Relaxed structures from a DFT study of the aqueous equilibrium [MoO(OH)3(H2O)] + NH2OH ⇌ [MoO(NH2OH)(OH)3] + H2O; ligand, in any protonation state: hydroxylamine

They can include metastable forms and fragments. Learned potentials proposed many of the starting structures.

A dissolved species (6 H, 1 Mo, 1 N and 5 O atoms, doublet), relaxed in B3LYP-D4 in a continuum of water:
13
pbc="F F F"
Mo -0.444 0.585 -0.622
N 1.635 -0.644 1.145
O 1.175 -0.593 -0.168
H 0.876 -0.286 1.773
H 1.87 -1.616 1.394
O -0.606 -0.655 -2.131
O 0.169 2.078 -1.146
O -2.393 0.695 -0.688
O -0.645 0.562 1.338
H 2.479 -0.061 1.259
H 0.199 -1.164 -2.322
H -2.777 0.404 -1.531
H -1.536 0.694 1.699

A dissolved species (6 H, 1 Mo, 1 N and 5 O atoms, doublet), relaxed in B3LYP-D4 in a continuum of water:
13
pbc="F F F"
Mo 0.409 -0.476 -0.737
N -1.54 0.298 1.345
O -1.24 0.381 -0.043
H -1.833 1.237 1.635
H -2.352 -0.321 1.443
O 0.769 -0.632 1.341
O 0.144 -2.077 -1.218
O 0.149 0.625 -2.315
O 2.286 0.017 -0.819
H 1.545 -0.196 1.732
H -0.115 -0.244 1.741
H -0.769 0.899 -2.479
H 2.549 0.49 -1.626

A dissolved species (6 H, 1 Mo, 1 N and 5 O atoms, doublet), relaxed in B3LYP-D4 in a continuum of water:
13
pbc="F F F"
Mo -0.109 -1.002 -0.077
N -0.707 1.915 0.273
O -0.965 0.812 -0.535
H -1.504 2.103 0.901
H -0.544 2.746 -0.313
O -0.425 -1.337 -1.98
O 1.018 0.161 1.046
O 1.41 -2.207 -0.32
O -1.248 -1.827 0.871
H 0.148 1.706 0.845
H -1.054 -0.727 -2.401
H 1.914 -0.117 1.293
H 2.065 -2.227 0.397

A dissolved species with 12 outer waters (30 H, 1 Mo, 1 N and 17 O atoms, doublet), relaxed in B3LYP-D4 in a continuum of water:
49
pbc="F F F"
Mo -0.415 1.072 -1.455
N 2.009 0.554 0.275
O 1.473 0.507 -1.01
H 1.301 0.935 0.928
H 2.229 -0.43 0.548
O -0.317 -0.499 -2.655
O -0.323 2.502 -2.355
O -2.308 0.581 -1.269
O -0.486 1.53 0.475
H 2.829 1.201 0.284
H 0.585 -0.754 -2.976
H -2.658 0.071 -2.03
H -1.373 1.845 0.798
O 3.546 2.888 0.149
H 2.701 3.34 0.396
H 4.17 3.113 0.856
O -4.618 0.337 1.699
H -4.845 0.102 2.612
H -4.014 -0.379 1.391
O 1.905 -2.252 0.538
H 1.741 -2.307 1.51
H 1.023 -2.382 0.106
O 1.233 -2.116 3.206
H 1.901 -1.665 3.743
H 0.539 -1.435 3.031
O 3.746 -2.117 -1.491
H 4.377 -1.413 -1.278
H 3.165 -2.187 -0.698
O -0.5 -2.607 -0.782
H -1.262 -2.321 -0.235
H -0.457 -1.922 -1.488
O -2.858 2.448 1.44
H -2.726 2.849 2.312
H -3.51 1.718 1.589
O 1.034 3.875 0.74
H 0.946 4.181 1.655
H 0.46 3.075 0.683
O -2.638 -1.331 0.676
H -2.012 -1.077 1.39
H -2.518 -0.626 -0.01
O 2.151 -1.281 -3.581
H 2.727 -1.598 -2.84
H 2.083 -2.034 -4.186
O -2.747 -1.092 -3.594
H -1.781 -1.005 -3.382
H -2.988 -1.982 -3.297
O -0.763 -0.358 2.511
H -1.191 0.118 3.238
H -0.566 0.33 1.832

A dissolved species with 12 outer waters (30 H, 1 Mo, 1 N and 17 O atoms, doublet), relaxed in B3LYP-D4 in a continuum of water:
49
pbc="F F F"
Mo 0.273 1.049 -1.026
N 1.276 0.609 1.764
O 1.404 0.235 0.424
H 0.468 1.257 1.853
H 1.072 -0.252 2.314
O 0.89 -0.542 -2.004
O 1.061 2.432 -1.624
O -1.378 0.858 -2.083
O -0.856 1.515 0.533
H 2.172 1.065 2.05
H 1.686 -0.988 -1.624
H -1.91 0.07 -1.82
H -1.688 2.026 0.365
O -3.676 2.281 -2.336
H -2.775 1.869 -2.331
H -4.27 1.496 -2.321
O 4.684 -0.801 0.788
H 4.405 0.074 1.147
H 4.862 -1.346 1.569
O -5.024 -0.179 -2.237
H -5.755 -0.265 -1.608
H -4.274 -0.673 -1.828
O -3.177 2.974 0.248
H -3.477 2.758 -0.673
H -3.856 2.599 0.829
O -2.816 -1.368 -1.1
H -2.652 -1.18 -0.148
H -2.098 -2.002 -1.357
O 3.831 1.672 1.728
H 4.369 2.13 2.391
H 3.755 2.293 0.956
O 3.535 3.227 -0.478
H 2.675 2.998 -0.89
H 3.479 4.178 -0.298
O -2.056 -0.717 1.504
H -1.629 0.132 1.21
H -2.748 -0.459 2.132
O -0.62 -2.816 -1.802
H -0.167 -3.175 -1.007
H -0.114 -1.985 -1.982
O 0.188 -1.892 2.505
H 0.071 -2.281 3.385
H -0.703 -1.546 2.238
O 0.957 -3.505 0.43
H 1.086 -4.415 0.736
H 0.687 -2.988 1.229
O 2.961 -2.125 -0.98
H 3.532 -1.648 -0.335
H 2.337 -2.651 -0.433

A dissolved species with 12 outer waters (32 H, 1 Mo, 1 N and 18 O atoms, doublet), relaxed in B3LYP-D4 in a continuum of water:
52
pbc="F F F"
Mo -0.399 0.796 -0.11
N 1.892 0.182 1.754
O 1.431 0.054 0.447
H 1.198 0.747 2.288
H 1.972 -0.769 2.157
O -0.528 -0.853 -1.191
O 0.049 1.992 -1.221
O -2.367 0.952 -0.064
O -0.285 1.741 1.646
H 2.805 0.693 1.745
H 0.272 -1.428 -1.145
H -2.919 0.331 -0.599
H -1.131 1.872 2.121
O -1.036 -1.022 1.59
H -1.185 -0.624 2.461
H -0.297 -1.664 1.722
O 3.963 -2.051 -1.87
H 4.677 -2.443 -1.345
H 3.946 -1.097 -1.608
O -4.042 -0.714 -1.525
H -3.565 -1.57 -1.422
H -4.878 -0.831 -1.049
O 3.544 0.581 -1.2
H 2.708 0.38 -0.72
H 4.032 1.106 -0.539
O -2.272 -2.823 -1.146
H -2.391 -3.096 -0.223
H -1.624 -2.055 -1.106
O -0.294 -4.512 -2.189
H -0.374 -5.399 -1.806
H -1.066 -4.009 -1.834
O 1.469 -2.783 -0.935
H 1.015 -3.495 -1.44
H 2.359 -2.626 -1.331
O 1.213 -2.587 1.75
H 1.248 -3.448 2.191
H 1.353 -2.764 0.783
O -3.063 3.478 -0.779
H -2.843 2.551 -0.503
H -4.028 3.533 -0.728
O 1.683 3.643 1.418
H 0.925 3.02 1.553
H 1.66 4.24 2.181
O 3.927 2.063 1.267
H 4.59 2.331 1.921
H 3.199 2.731 1.333
O -3.063 1.716 2.441
H -3.225 0.94 2.997
H -2.966 1.357 1.523
O -2.077 3.746 -3.35
H -2.743 4.223 -3.866
H -2.468 3.667 -2.447

A dissolved species with 12 outer waters (32 H, 1 Mo, 1 N and 18 O atoms, doublet), relaxed in B3LYP-D4 in a continuum of water:
52
pbc="F F F"
Mo -0.392 1.069 -1.705
N 1.196 0.058 0.636
O 0.996 -0.078 -0.74
H 0.61 0.855 0.961
H 0.86 -0.818 1.099
O -0.532 -0.424 -3.008
O 0.596 2.215 -2.474
O -2.21 1.588 -2.244
O -0.69 1.892 0.082
H 2.21 0.249 0.806
H 0.178 -1.084 -2.961
H -2.597 1.083 -2.978
H -1.568 1.789 0.507
O -1.82 -0.684 -0.423
H -2.42 -0.175 0.17
H -2.382 -1.119 -1.102
O -2.91 -1.679 -2.771
H -2.031 -1.284 -3.008
H -2.815 -2.631 -2.925
O -3.765 3.398 -0.954
H -3.21 2.726 -1.424
H -3.534 3.281 -0.02
O 2.934 2.957 -0.857
H 2.31 3.326 -0.184
H 2.335 2.643 -1.56
O 1.144 -4.13 -0.109
H 0.636 -4.72 -0.686
H 1.621 -3.511 -0.723
O 0.998 3.833 0.896
H 0.327 3.143 0.651
H 1.198 3.671 1.83
O 2.334 -2.274 -1.687
H 1.824 -1.486 -1.384
H 3.265 -2.047 -1.458
O -3.036 1.036 1.316
H -3.954 1.337 1.249
H -2.905 0.736 2.254
O 4.86 -1.354 -0.98
H 5.344 -1.914 -0.355
H 4.577 -0.569 -0.452
O -1.651 -2.402 3.586
H -1.036 -2.666 4.287
H -1.114 -2.411 2.751
O -0.29 -2.232 1.251
H -0.902 -1.805 0.604
H 0.151 -2.975 0.769
O -2.582 0.152 3.831
H -1.894 0.681 4.264
H -2.21 -0.767 3.782
O 3.891 0.798 0.452
H 4.427 1.112 1.195
H 3.623 1.614 -0.055
